Relaxed structures from a DFT study of these cases:
- the reaction La* + en(g) → La(en)* (en = ethylenediamine) at a top La atom (originally bonded to 9 F) on LaF3(0001)
- the reaction La(en)* + 3 F* → La vacancy + LaF3(en)(g) (en = ethylenediamine) at a top La atom (originally bonded to 9 F) on LaF3(0001)
- the reaction La* + 3 F* → La vacancy + LaF3(g) at a top La atom (originally bonded to 9 F) on LaF3(0001)
- the reaction La* + 3 F* + en(g) → La vacancy + LaF3(en)(g) (en = ethylenediamine) at a top La atom (originally bonded to 9 F) on LaF3(0001)
- the etch reaction LaF3(s) + en(g) → LaF3(en)(g) (en = ethylenediamine) of bulk LaF3 (P-3c1)
- a top La atom (originally bonded to 9 F) carrying 1 en (en = ethylenediamine) on LaF3(0001)

They can include metastable forms and reference structures, such as a clean host or a free molecule. Learned potentials proposed many of the starting structures, and made any amorphous part.

A slab (C2F81H8La27N2), relaxed in r2SCAN+rVV10 with the first 24 atoms held:
120
Lattice="12.3864 0 0 6.1932 10.727 0 0 0 30" pbc="T T F"
F 9.851 0.834 6.003
F 6.738 0.966 6.004
F 1.99 1.778 6.003
F 3.66 4.408 6.004
F 12.938 4.535 6
F 8.18 5.353 6.004
F 9.845 7.982 6
F 6.738 8.114 6.003
F 14.376 8.937 6
F 10.323 3.577 6.57
F 16.513 7.152 6.57
F 10.322 10.725 6.57
F 0 0 7.025
F 6.193 3.575 7.03
F 12.386 7.151 7.018
La 8.314 2.275 7.205
La 4.007 2.389 7.205
La 12.455 2.486 7.204
La 14.505 5.848 7.205
La 10.198 5.968 7.205
La 6.259 6.062 7.205
La 8.312 9.424 7.204
La 16.392 9.543 7.204
La 12.455 9.638 7.205
F 14.451 3.579 8.001
F 8.26 7.15 8.004
F 14.449 10.725 8.003
F 2.264 0.893 8.417
F 5.827 1.158 8.435
F 10.481 1.514 8.42
F 8.472 4.469 8.421
F 12.025 4.739 8.411
F 4.279 5.101 8.428
F 14.658 8.044 8.405
F 5.835 8.321 8.409
F 10.475 8.666 8.403
F 8.126 2.107 9.603
F 12.685 2.416 9.611
F 3.945 2.636 9.603
F 14.301 5.715 9.611
F 6.498 5.989 9.601
F 10.183 6.205 9.613
F 8.135 9.268 9.604
F 12.672 9.523 9.604
F 16.343 9.772 9.608
F 4.128 0.013 10.398
F 10.313 3.563 10.396
F 4.136 7.144 10.395
F 12.383 0.004 10.802
La 2.103 1.227 10.846
La 10.266 1.206 10.85
F 6.187 3.583 10.789
La 12.373 4.716 10.837
La 8.294 4.785 10.846
La 6.2 8.3 10.825
La 10.281 8.377 10.819
La 14.495 8.355 10.822
La 6.197 1.162 10.87
La 4.081 4.778 10.853
F 12.383 7.15 10.901
F 14.441 3.584 11.309
F 8.265 7.149 11.297
F 14.437 10.713 11.312
F 4.267 2.162 12.056
F 12.096 2.384 12.073
F 8.361 2.61 12.056
F 10.438 5.669 12.074
F 5.915 5.954 12.053
F 14.631 6.183 12.064
F 16.648 9.298 12.062
F 12.097 9.586 12.05
F 8.389 9.774 12.061
F 10.168 8.041 13.231
F 6.548 8.295 13.236
F 14.283 8.619 13.247
F 10.095 0.904 13.274
F 1.924 1.535 13.275
F 3.967 4.495 13.335
F 12.749 4.739 13.268
F 8.094 5.054 13.281
F 6.465 1.202 13.366
F 10.336 3.572 13.695
F 16.516 7.174 13.651
F 10.281 10.688 13.662
La 6.115 6.075 14.438
La 12.283 9.557 14.431
La 4.105 2.22 14.524
La 8.384 2.427 14.53
La 12.336 2.487 14.475
La 10.277 5.854 14.476
La 14.583 5.974 14.455
La 16.437 9.445 14.46
La 8.351 9.524 14.462
F 18.567 10.725 14.595
F 6.181 3.601 14.711
F 12.403 7.114 14.686
F 2.093 3.592 15.145
F 8.232 7.142 15.064
F 14.407 10.703 15.097
F 10.353 8.796 15.649
F 2.459 0.8 15.702
F 10.437 1.744 15.707
F 8.788 4.488 15.715
F 11.854 4.526 15.694
F 14.91 7.996 15.673
F 5.669 8.161 15.65
F 5.477 0.654 15.781
F 4.202 5.534 15.767
H 6.797 1.352 16.816
H 4.199 4.027 16.947
N 7.428 2.126 17.015
N 4.295 3.023 17.103
H 6.683 4.091 17.196
H 3.386 2.691 17.412
H 8.203 1.763 17.557
C 6.706 3.164 17.778
C 5.281 2.78 18.173
H 5.248 1.718 18.43
H 7.267 3.391 18.686
H 5.014 3.343 19.075

A slab (C2F81H8La27N2), relaxed in r2SCAN+rVV10 with the first 24 atoms held:
120
Lattice="12.3864 0 0 6.1932 10.727 0 0 0 30" pbc="T T F"
F 9.851 0.834 6.003
F 6.738 0.966 6.004
F 1.99 1.778 6.003
F 3.66 4.408 6.004
F 12.938 4.535 6
F 8.18 5.353 6.004
F 9.845 7.982 6
F 6.738 8.114 6.003
F 14.376 8.937 6
F 10.323 3.577 6.57
F 16.513 7.152 6.57
F 10.322 10.725 6.57
F 0 0 7.025
F 6.193 3.575 7.03
F 12.386 7.151 7.018
La 8.314 2.275 7.205
La 4.007 2.389 7.205
La 12.455 2.486 7.204
La 14.505 5.848 7.205
La 10.198 5.968 7.205
La 6.259 6.062 7.205
La 8.312 9.424 7.204
La 16.392 9.543 7.204
La 12.455 9.638 7.205
F 8.258 0 8.013
F 2.064 3.576 8.01
F 8.258 7.152 8.012
F 2.276 0.899 8.419
F 5.831 1.151 8.419
F 10.47 1.522 8.419
F 8.474 4.476 8.414
F 12.029 4.73 8.411
F 4.273 5.101 8.421
F 14.666 8.051 8.407
F 5.834 8.306 8.41
F 10.465 8.669 8.407
F 8.103 2.139 9.604
F 12.679 2.377 9.614
F 3.985 2.641 9.603
F 14.293 5.72 9.605
F 6.485 5.957 9.604
F 10.193 6.211 9.608
F 8.104 9.292 9.606
F 12.67 9.512 9.597
F 16.383 9.786 9.606
F 4.128 0.003 10.37
F 10.322 3.572 10.363
F 4.128 7.145 10.376
La 6.185 1.157 10.85
La 12.376 4.719 10.838
La 4.086 4.785 10.849
La 8.301 4.779 10.843
La 6.185 8.3 10.829
La 10.281 8.373 10.826
La 14.491 8.356 10.825
F 12.385 0.006 10.925
La 2.112 1.213 10.851
La 10.274 1.223 10.853
F 6.19 3.583 10.896
F 12.382 7.149 10.924
F 14.442 3.575 11.304
F 8.258 7.154 11.292
F 14.446 10.72 11.294
F 12.105 9.594 12.037
F 4.225 2.128 12.054
F 12.085 2.452 12.074
F 8.438 2.606 12.06
F 10.418 5.663 12.063
F 5.908 6.01 12.055
F 14.632 6.163 12.051
F 16.6 9.271 12.054
F 8.445 9.749 12.06
F 10.2 0.903 13.293
F 6.512 1.212 13.276
F 1.864 1.446 13.297
F 3.975 4.487 13.301
F 12.693 4.792 13.287
F 8.081 5.069 13.262
F 10.228 8.049 13.254
F 6.498 8.387 13.26
F 14.257 8.558 13.254
F 4.135 7.156 13.642
F 10.288 3.565 13.719
F 10.308 10.719 13.659
La 14.576 5.989 14.446
La 6.123 6.072 14.443
La 12.291 9.575 14.426
La 4.11 2.255 14.525
La 8.337 2.386 14.535
La 12.286 2.479 14.478
La 10.276 5.845 14.464
La 16.483 9.415 14.453
La 8.372 9.576 14.464
F 6.192 3.602 14.686
F 12.382 0.003 14.771
F 12.392 7.122 14.778
F 8.25 7.181 15.024
F 14.459 10.677 15.036
F 14.442 3.591 15.097
F 2.561 0.818 15.738
F 5.656 0.788 15.661
F 10.381 1.784 15.745
F 8.724 4.52 15.709
F 11.802 4.492 15.716
F 4.184 5.47 15.724
F 14.959 7.99 15.68
F 5.655 8.094 15.683
F 10.356 8.911 15.676
N 4.429 3.014 17.108
H 3.836 3.84 17.079
H 6.208 4.098 17.118
N 7.844 2.241 17.205
H 8.437 1.447 17.433
H 8.388 3.068 17.441
H 3.944 2.309 17.657
H 6.096 1.27 17.778
C 5.695 3.388 17.769
C 6.62 2.192 18.029
H 5.496 3.906 18.713
H 6.874 2.16 19.094

A slab (C2F81H8La27N2), relaxed in r2SCAN+rVV10 with the first 24 atoms held:
120
Lattice="12.3864 0 0 6.1932 10.727 0 0 0 30" pbc="T T F"
F 9.851 0.834 6.003
F 6.738 0.966 6.004
F 1.99 1.778 6.003
F 3.66 4.408 6.004
F 12.938 4.535 6
F 8.18 5.353 6.004
F 9.845 7.982 6
F 6.738 8.114 6.003
F 14.376 8.937 6
F 10.323 3.577 6.57
F 16.513 7.152 6.57
F 10.322 10.725 6.57
F 0 0 7.025
F 6.193 3.575 7.03
F 12.386 7.151 7.018
La 8.314 2.275 7.205
La 4.007 2.389 7.205
La 12.455 2.486 7.204
La 14.505 5.848 7.205
La 10.198 5.968 7.205
La 6.259 6.062 7.205
La 8.312 9.424 7.204
La 16.392 9.543 7.204
La 12.455 9.638 7.205
F 2.063 3.574 8.009
F 8.257 7.151 8.005
F 14.452 10.725 8.007
F 2.27 0.895 8.421
F 5.835 1.158 8.41
F 10.475 1.518 8.407
F 8.463 4.475 8.423
F 12.025 4.733 8.409
F 4.283 5.097 8.417
F 14.658 8.055 8.408
F 5.834 8.311 8.42
F 10.473 8.668 8.413
F 8.13 2.118 9.601
F 12.665 2.38 9.607
F 3.977 2.628 9.607
F 14.306 5.712 9.592
F 6.485 5.981 9.617
F 10.17 6.21 9.605
F 8.117 9.276 9.619
F 12.674 9.545 9.607
F 16.375 9.785 9.605
F 4.129 0.001 10.376
F 10.318 3.586 10.391
F 4.132 7.15 10.388
La 6.19 1.148 10.835
La 10.294 1.222 10.821
F 6.204 3.576 10.82
La 12.384 4.729 10.823
La 4.104 4.787 10.849
F 12.387 7.159 10.849
La 10.282 8.372 10.84
La 14.495 8.372 10.823
La 2.117 1.222 10.853
La 8.291 4.807 10.852
La 6.19 8.288 10.857
F 6.203 10.723 10.887
F 8.269 -0.001 11.282
F 14.444 3.581 11.275
F 8.26 7.165 11.31
F 14.604 6.199 12.028
F 4.273 2.124 12.07
F 12.115 2.415 12.061
F 8.418 2.629 12.052
F 10.444 5.729 12.054
F 5.915 5.961 12.092
F 16.631 9.272 12.064
F 12.083 9.559 12.066
F 8.456 9.789 12.088
F 6.606 1.114 13.235
F 3.856 4.454 13.237
F 10.156 0.899 13.252
F 1.907 1.504 13.3
F 12.691 4.788 13.259
F 8.123 5.123 13.291
F 10.152 8.079 13.299
F 6.549 8.353 13.3
F 14.272 8.601 13.261
F 10.318 3.567 13.637
F 4.141 0.057 13.735
F 4.154 7.161 13.662
La 8.395 2.349 14.428
La 10.27 5.84 14.449
La 14.538 6.018 14.409
La 4.062 2.343 14.544
La 12.305 2.487 14.46
F 6.212 3.56 14.517
La 16.49 9.414 14.464
La 8.399 9.577 14.489
La 12.318 9.65 14.465
La 6.133 6.073 14.569
F 0.009 0.009 14.705
F 12.357 7.167 14.726
F 14.387 3.607 15.113
F 8.291 7.17 15.148
F 14.488 10.699 15.078
F 4.087 5.382 15.583
F 5.783 0.996 15.675
F 10.391 1.77 15.676
F 8.778 4.35 15.684
F 11.793 4.516 15.686
F 14.945 7.996 15.68
F 5.638 8.129 15.734
F 10.4 9.02 15.727
F 2.525 0.855 15.758
H 6.393 3.896 16.564
N 6.424 4.771 17.079
N 4.231 2.823 17.277
H 7.408 4.896 17.297
H 3.333 2.358 17.391
H 4.918 2.147 17.603
H 3.643 4.793 17.61
C 4.254 4.045 18.109
C 5.661 4.581 18.324
H 5.58 5.541 18.839
H 6.194 3.897 19
H 3.83 3.859 19.103

A slab (C2F81H8La27N2), relaxed in r2SCAN+rVV10 with the first 24 atoms held:
120
Lattice="12.3864 0 0 6.1932 10.727 0 0 0 30" pbc="T T F"
F 9.851 0.834 6.003
F 6.738 0.966 6.004
F 1.99 1.778 6.003
F 3.66 4.408 6.004
F 12.938 4.535 6
F 8.18 5.353 6.004
F 9.845 7.982 6
F 6.738 8.114 6.003
F 14.376 8.937 6
F 10.323 3.577 6.57
F 16.513 7.152 6.57
F 10.322 10.725 6.57
F 0 0 7.025
F 6.193 3.575 7.03
F 12.386 7.151 7.018
La 8.314 2.275 7.205
La 4.007 2.389 7.205
La 12.455 2.486 7.204
La 14.505 5.848 7.205
La 10.198 5.968 7.205
La 6.259 6.062 7.205
La 8.312 9.424 7.204
La 16.392 9.543 7.204
La 12.455 9.638 7.205
F 8.258 0 8.014
F 2.065 3.577 8.011
F 8.258 7.149 8.012
F 2.276 0.899 8.418
F 5.832 1.15 8.419
F 10.469 1.52 8.413
F 8.474 4.477 8.415
F 12.026 4.73 8.409
F 4.273 5.104 8.422
F 14.663 8.054 8.405
F 5.834 8.307 8.41
F 10.467 8.666 8.407
F 8.105 2.141 9.607
F 12.674 2.381 9.608
F 3.992 2.642 9.601
F 14.287 5.727 9.603
F 6.485 5.956 9.605
F 10.195 6.21 9.612
F 8.109 9.284 9.606
F 12.666 9.512 9.602
F 16.379 9.783 9.605
F 4.124 0.004 10.364
F 10.318 3.573 10.372
F 4.13 7.147 10.375
La 10.28 1.216 10.837
La 12.373 4.723 10.836
La 8.3 4.787 10.84
La 6.187 8.299 10.835
La 10.281 8.377 10.832
La 14.494 8.359 10.824
F 0.002 0.002 10.903
La 2.113 1.22 10.856
La 6.176 1.157 10.852
F 6.195 3.583 10.9
La 4.091 4.786 10.851
F 12.383 7.155 10.937
F 14.443 3.585 11.295
F 8.259 7.153 11.294
F 14.442 10.724 11.288
F 4.223 2.127 12.053
F 12.098 2.435 12.061
F 8.432 2.602 12.062
F 10.408 5.678 12.068
F 5.911 6.007 12.058
F 14.643 6.169 12.05
F 16.609 9.276 12.059
F 12.089 9.609 12.05
F 8.448 9.758 12.065
F 14.251 8.581 13.247
F 10.173 0.905 13.261
F 6.497 1.232 13.291
F 1.875 1.468 13.284
F 4.005 4.49 13.303
F 12.698 4.796 13.265
F 8.067 5.025 13.274
F 10.205 8.051 13.265
F 6.521 8.361 13.256
F 16.513 7.171 13.644
F 4.112 0.001 13.691
F 10.318 3.57 13.665
La 14.564 6.001 14.442
La 12.29 9.587 14.442
La 8.377 2.406 14.466
La 12.303 2.475 14.464
La 10.273 5.835 14.472
La 6.098 6.059 14.454
La 16.467 9.43 14.462
La 8.369 9.558 14.471
La 4.106 2.269 14.552
F 18.566 10.725 14.718
F 6.204 3.587 14.774
F 12.378 7.129 14.758
F 8.246 7.142 15.04
F 14.444 10.719 15.027
F 14.428 3.604 15.066
F 2.51 0.819 15.718
F 5.653 0.803 15.709
F 10.371 1.775 15.68
F 8.762 4.412 15.695
F 11.818 4.497 15.69
F 4.15 5.475 15.707
F 14.923 8.017 15.667
F 5.648 8.101 15.67
F 10.359 8.916 15.687
H 3.338 3.598 17.149
H 6.867 2.407 17.169
N 4.107 2.936 17.154
H 5.553 4.408 17.485
H 3.762 2.099 17.623
H 5.584 0.646 17.829
C 5.199 3.498 17.972
C 6.338 2.505 18.129
N 5.832 1.227 18.621
H 7.049 2.918 18.846
H 4.832 3.768 18.968
H 6.545 0.732 19.139

A molecule (C2F3H8LaN2), relaxed in r2SCAN+rVV10:
16
C2F3H8LaN2
La 1.654 -1.286 -0.719
F 3.315 -0.329 -1.678
F 0.201 -2.364 -1.919
F 2.019 -2.338 1.141
N 0.557 0.159 1.328
C -0.884 0.288 1.076
C -1.113 1.071 -0.207
N -0.476 0.379 -1.334
H 0.755 -0.52 2.056
H 0.947 1.046 1.626
H -1.295 -0.72 0.966
H -1.426 0.766 1.9
H -0.651 2.057 -0.113
H -2.187 1.229 -0.35
H -1.019 -0.427 -1.636
H -0.397 0.989 -2.138
